Relaxed structures: Si/Si0.78125Ge0.21875 on Si0.6875Ge0.3125(001)

Each layer is strained to the substrate's lattice, and an alloy is one quasirandom cell.

Bulk Si0.78125Ge0.21875, strained in its (001) plane (7 Ge and 25 Si atoms), relaxed in r2SCAN+rVV10:
32
Lattice="7.7782 0 0 0 7.7782 0 0 0 10.9081" pbc="T T T"
Si 0.001 0.009 0.692
Ge 3.893 3.902 0.708
Si 7.775 3.879 0.688
Si 3.888 7.765 0.711
Si 1.937 0.024 2.031
Si 5.841 0 2.051
Si 1.918 3.865 2.055
Si 5.861 3.888 2.076
Si 1.938 1.934 3.402
Si 5.841 1.937 3.408
Ge 1.935 5.844 3.409
Si 5.845 5.84 3.416
Si 3.887 1.918 4.736
Si 0.003 1.937 4.761
Si 7.758 5.841 4.792
Si 3.91 5.861 4.768
Si 3.892 0.012 6.129
Si 7.776 0.007 6.125
Si 0.021 3.883 6.106
Ge 3.867 3.879 6.11
Si 1.937 0.021 7.469
Si 5.842 0.025 7.474
Si 1.917 3.869 7.494
Ge 5.863 3.865 7.502
Si 1.912 1.937 8.84
Si 5.865 1.913 8.862
Ge 1.936 5.841 8.864
Ge 5.84 5.869 8.887
Si 0 1.936 10.23
Ge 3.888 1.914 10.202
Si 0.004 5.841 10.277
Si 3.884 5.86 10.253

A superlattice of the two layers (9 Ge and 87 Si atoms), relaxed in r2SCAN:
96
Lattice="7.7782 0 0 0 7.7782 0 0 0 32.5006" pbc="T T T"
Si 3.894 0.002 0.66
Si 7.773 0.004 0.674
Si 3.894 3.886 0.662
Si 7.773 3.884 0.667
Si 1.947 0 2.008
Si 5.831 0.005 2.017
Si 1.947 3.889 2.004
Si 5.831 3.883 2.013
Si 1.946 1.945 3.355
Si 5.832 1.945 3.365
Si 1.946 5.832 3.354
Si 5.832 5.833 3.355
Si 0.002 1.944 4.704
Si 3.887 1.945 4.706
Si 0 5.834 4.701
Si 3.889 5.833 4.703
Si 0.001 -0.001 6.05
Si 0.001 3.89 6.049
Si 3.888 -0.001 6.05
Si 3.888 3.89 6.05
Si 1.944 0 7.397
Si 5.834 0 7.396
Si 1.944 3.89 7.396
Si 5.834 3.889 7.395
Si 1.945 1.945 8.742
Si 5.833 1.945 8.742
Si 1.945 5.833 8.742
Si 5.833 5.833 8.742
Si 0 1.946 10.088
Si 3.889 1.945 10.089
Si 0 5.832 10.087
Si 3.889 5.833 10.089
Si 0.001 -0.001 11.43
Si 3.888 0 11.435
Si 0.001 3.89 11.435
Si 3.888 3.89 11.436
Si 1.941 0 12.78
Si 1.945 3.889 12.785
Si 5.834 3.891 12.781
Si 5.837 7.777 12.776
Si 1.942 1.942 14.13
Si 5.837 1.942 14.119
Si 1.941 5.837 14.13
Si 5.838 5.837 14.128
Si 3.896 1.923 15.457
Si 7.772 1.947 15.475
Si -0.001 5.832 15.482
Si 3.89 5.856 15.464
Si 3.896 0.003 16.826
Si 7.772 0.004 16.818
Ge 3.894 3.887 16.832
Si 7.774 3.885 16.832
Si 1.94 0.022 18.149
Si 1.921 3.867 18.189
Si 5.858 3.89 18.213
Si 5.839 7.777 18.181
Si 1.938 1.931 19.53
Si 5.841 1.936 19.541
Ge 1.937 5.848 19.54
Si 5.842 5.842 19.551
Si 0.004 1.937 20.894
Si 3.886 1.916 20.868
Si 7.759 5.842 20.925
Si 3.909 5.863 20.904
Si 0.022 3.883 22.24
Ge 3.866 3.878 22.245
Si 3.892 0.012 22.266
Si 7.776 0.007 22.26
Si 1.936 0.021 23.606
Si 5.843 0.026 23.611
Si 1.916 3.869 23.631
Ge 5.864 3.865 23.639
Si 1.911 1.936 24.979
Si 5.866 1.912 25.002
Ge 1.936 5.842 25.004
Ge 5.841 5.87 25.028
Ge 3.887 1.913 26.343
Si 0.001 1.934 26.373
Si 0.005 5.843 26.422
Si 3.883 5.862 26.395
Si 7.775 3.877 27.737
Si 0.002 0.01 27.75
Ge 3.892 3.902 27.758
Si 3.886 7.765 27.766
Si 1.939 0.025 29.095
Si 5.839 0.001 29.106
Si 1.916 3.862 29.106
Si 5.862 3.886 29.126
Si 1.941 1.942 30.468
Si 5.837 1.94 30.464
Ge 1.935 5.835 30.467
Si 5.843 5.837 30.464
Si 3.891 1.944 31.808
Si 7.776 1.939 31.818
Si 3.914 5.833 31.825
Si 7.753 5.838 31.843
